Relaxed structures: Pnma BiF3(100) on Fm-3m GeTe(111)

1 cell of BiF3(100) on 2 of GeTe(111), with [001] along [10-1]; the film is strained by +1.9% and −3.8% in the plane and +1.8% along its normal. The learned potential PET-MAD placed the film on the substrate, for up to three pairs of terminations. DFT then relaxed up to 6 Å on each side of the interface, with the rest of the substrate held and the rest of the film rigid, and the same atoms of each slab alone.

The interface (12 Bi, 36 F, 14 Ge and 14 Te atoms), relaxed in r2SCAN+rVV10:
76
Lattice="4.2036 0 0 0 7.2808 0 0 0 60.48" pbc="T T F"
Ge 2.116 6.057 7.921
Te 2.106 1.146 9.311
Te 0.015 4.823 9.292
Ge 0.008 0.042 10.845
Ge 2.106 3.708 11.363
Te 0.004 2.41 12.828
Te 2.103 6.015 12.913
Ge 2.102 1.214 14.595
Ge 0 4.854 14.595
Te 0 0 16.311
Te 2.102 3.64 16.311
Ge 0 2.427 18.027
Ge 2.102 6.067 18.027
Te 2.102 1.214 19.743
Te 0 4.854 19.743
Ge 0 0 21.459
Ge 2.102 3.64 21.459
Te 0 2.427 23.175
Te 2.102 6.067 23.175
Ge 2.102 1.214 24.892
Ge 0 4.854 24.892
Te 0.026 0.045 26.566
Te 2.125 3.636 26.64
Ge 2.018 6.053 28.097
Ge 4.169 2.506 28.574
Te 0.056 4.983 29.932
Te 2.078 1.287 30.313
Ge 2.054 3.824 31.44
F 0.459 3.098 32.958
F 0.555 5.921 33.033
Bi 4.131 0.814 33.252
F 1.932 0.882 34.095
F 2.514 4.469 34.083
Bi 0.461 4.537 34.882
F 3.976 2.106 35.149
F 3.93 6.867 35.179
F 1.844 3.186 36.436
F 1.827 5.831 36.425
Bi 2.482 0.894 36.664
F 4.045 4.511 37.454
F 0.36 0.891 37.609
Bi 1.895 4.516 38.415
F 2.585 2.19 38.618
F 2.587 6.848 38.618
F 0.45 3.221 39.857
F 0.481 5.839 39.855
Bi 4.004 0.88 40.065
F 2.462 4.514 40.883
F 1.919 0.883 41.042
Bi 0.38 4.515 41.863
F 3.923 2.174 42.077
F 3.905 6.846 42.068
F 1.788 3.196 43.329
F 1.805 5.821 43.319
Bi 2.494 0.868 43.524
F 4.016 4.497 44.346
F 0.376 0.864 44.48
Bi 1.895 4.516 45.316
F 2.585 2.19 45.52
F 2.587 6.848 45.52
F 0.45 3.221 46.758
F 0.481 5.839 46.756
Bi 4.004 0.88 46.966
F 2.462 4.52 47.762
F 1.976 0.883 47.908
Bi 0.341 4.524 48.677
F 3.972 2.228 48.973
F 3.969 6.818 48.97
F 1.886 3.278 50.237
F 1.886 5.777 50.239
Bi 2.796 0.884 50.741
F 4.033 4.535 51.24
F 0.643 0.879 51.483
Bi 2.029 4.528 52.013
F 2.833 2.419 52.444
F 2.823 6.632 52.451

The strained slab of Pnma BiF3(100) alone (12 Bi and 36 F atoms), relaxed in r2SCAN+rVV10:
48
Lattice="4.2036 0 0 0 7.2808 0 0 0 33.6" pbc="T T F"
F 0.758 2.969 7.077
F 0.753 6.031 7.074
Bi 4.154 0.86 7.486
F 2.768 4.504 8.024
F 1.948 0.858 8.254
Bi 0.723 4.501 8.764
F 3.999 2.103 9.249
F 4 6.899 9.25
F 1.882 3.155 10.519
F 1.882 5.848 10.52
Bi 2.475 0.859 10.821
F 4.09 4.503 11.587
F 0.392 0.863 11.734
Bi 1.912 4.5 12.525
F 2.602 2.174 12.729
F 2.604 6.832 12.729
F 0.467 3.205 13.967
F 0.498 5.823 13.966
Bi 4.021 0.864 14.175
F 2.479 4.498 14.994
F 1.936 0.867 15.153
Bi 0.397 4.499 15.974
F 3.94 2.158 16.187
F 3.922 6.83 16.179
F 1.805 3.18 17.439
F 1.822 5.805 17.43
Bi 2.511 0.852 17.635
F 4.034 4.481 18.456
F 0.393 0.848 18.591
Bi 1.912 4.5 19.427
F 2.602 2.174 19.631
F 2.604 6.832 19.63
F 0.467 3.205 20.869
F 0.498 5.823 20.867
Bi 4.021 0.864 21.077
F 2.479 4.504 21.873
F 1.994 0.867 22.019
Bi 0.358 4.508 22.787
F 3.989 2.212 23.083
F 3.986 6.802 23.081
F 1.903 3.262 24.348
F 1.903 5.761 24.349
Bi 2.813 0.868 24.852
F 4.051 4.519 25.35
F 0.661 0.863 25.593
Bi 2.046 4.512 26.124
F 2.85 2.403 26.555
F 2.84 6.616 26.561

The interface (12 Bi, 36 F, 14 Ge and 14 Te atoms), relaxed in r2SCAN+rVV10:
76
Lattice="4.2036 0 0 0 7.2808 0 0 0 60.48" pbc="T T F"
Ge 2.116 6.057 7.651
Te 2.106 1.146 9.041
Te 0.015 4.823 9.022
Ge 0.008 0.042 10.575
Ge 2.106 3.708 11.093
Te 0.004 2.41 12.558
Te 2.103 6.015 12.644
Ge 2.102 1.214 14.325
Ge 0 4.854 14.325
Te 0 0 16.041
Te 2.102 3.64 16.041
Ge 0 2.427 17.757
Ge 2.102 6.067 17.757
Te 2.102 1.214 19.474
Te 0 4.854 19.474
Ge 0 0 21.19
Ge 2.102 3.64 21.19
Te 0 2.427 22.906
Te 2.102 6.067 22.906
Ge 2.102 1.214 24.622
Ge 0 4.854 24.622
Te 0.032 0.051 26.345
Te 2.083 3.686 26.308
Ge 2.055 6.047 27.819
Ge 0.069 2.482 28.248
Te 2.059 1.324 29.792
Te 0.161 4.916 29.816
Ge 2.215 3.667 31.193
F 3.492 0.026 32.155
Bi 1.425 0.208 33.069
F 0.708 2.458 33.117
F 0.827 5.23 33.234
F 2.855 1.509 34.426
Bi 3.723 3.883 34.533
F 2.869 6.207 34.484
F 0.896 0.24 35.395
F 1.485 3.838 35.531
Bi 3.01 0.246 36.393
F 3.682 2.572 36.558
F 3.698 5.146 36.571
F 1.571 1.532 37.819
F 1.576 6.207 37.819
Bi 0.916 3.88 38.016
F 3.578 0.234 38.834
F 3.035 3.884 38.993
Bi 1.496 0.235 39.814
F 0.817 2.566 40.019
F 0.836 5.175 40.028
F 2.921 1.541 41.27
F 2.903 6.197 41.28
Bi 3.61 3.869 41.475
F 0.929 0.217 42.297
F 1.492 3.864 42.432
Bi 3.01 0.236 43.267
F 3.703 2.568 43.471
F 3.701 5.191 43.471
F 1.597 1.559 44.708
F 1.566 6.221 44.709
Bi 0.916 3.88 44.917
F 3.578 0.234 45.736
F 3.035 3.884 45.895
Bi 1.496 0.235 46.716
F 0.817 2.566 46.921
F 0.836 5.175 46.929
F 2.897 1.548 48.19
F 2.905 6.212 48.182
Bi 3.549 3.879 48.328
F 0.912 0.234 49.202
F 1.454 3.874 49.304
Bi 2.79 0.245 50.283
F 3.703 5.128 50.348
F 3.698 2.632 50.352
F 1.559 1.598 51.567
Bi 0.951 3.884 51.637
F 1.569 6.152 51.574
F 3.371 3.88 52.82

The strained slab of Pnma BiF3(100) alone (12 Bi and 36 F atoms), relaxed in r2SCAN+rVV10:
48
Lattice="4.2036 0 0 0 7.2808 0 0 0 34.56" pbc="T T F"
F 3.346 0.345 6.87
Bi 1.551 0.349 8.019
F 0.93 2.624 8.095
F 0.929 5.359 8.093
F 2.991 1.598 9.304
F 2.99 6.385 9.305
Bi 3.926 3.99 9.38
F 1.039 0.352 10.34
F 1.602 3.993 10.443
Bi 3.145 0.353 11.319
F 3.82 2.681 11.453
F 3.819 5.3 11.454
F 1.688 1.65 12.733
F 1.684 6.331 12.733
Bi 1.021 3.994 12.922
F 3.683 0.347 13.741
F 3.14 3.998 13.9
Bi 1.601 0.348 14.721
F 0.922 2.68 14.926
F 0.941 5.288 14.935
F 3.026 1.654 16.177
F 3.009 6.311 16.187
Bi 3.715 3.982 16.382
F 1.034 0.331 17.204
F 1.597 3.978 17.338
Bi 3.116 0.349 18.174
F 3.808 2.681 18.378
F 3.806 5.305 18.378
F 1.702 1.673 19.614
F 1.671 6.335 19.616
Bi 1.021 3.994 19.824
F 3.683 0.347 20.643
F 3.14 3.998 20.801
Bi 1.601 0.348 21.623
F 0.922 2.68 21.828
F 0.941 5.288 21.836
F 3.003 1.662 23.097
F 3.011 6.326 23.089
Bi 3.654 3.993 23.234
F 1.018 0.348 24.108
F 1.559 3.988 24.211
Bi 2.896 0.359 25.189
F 3.804 2.746 25.258
F 3.809 5.241 25.255
F 1.664 1.711 26.473
Bi 1.056 3.997 26.544
F 1.674 6.266 26.481
F 3.476 3.993 27.726
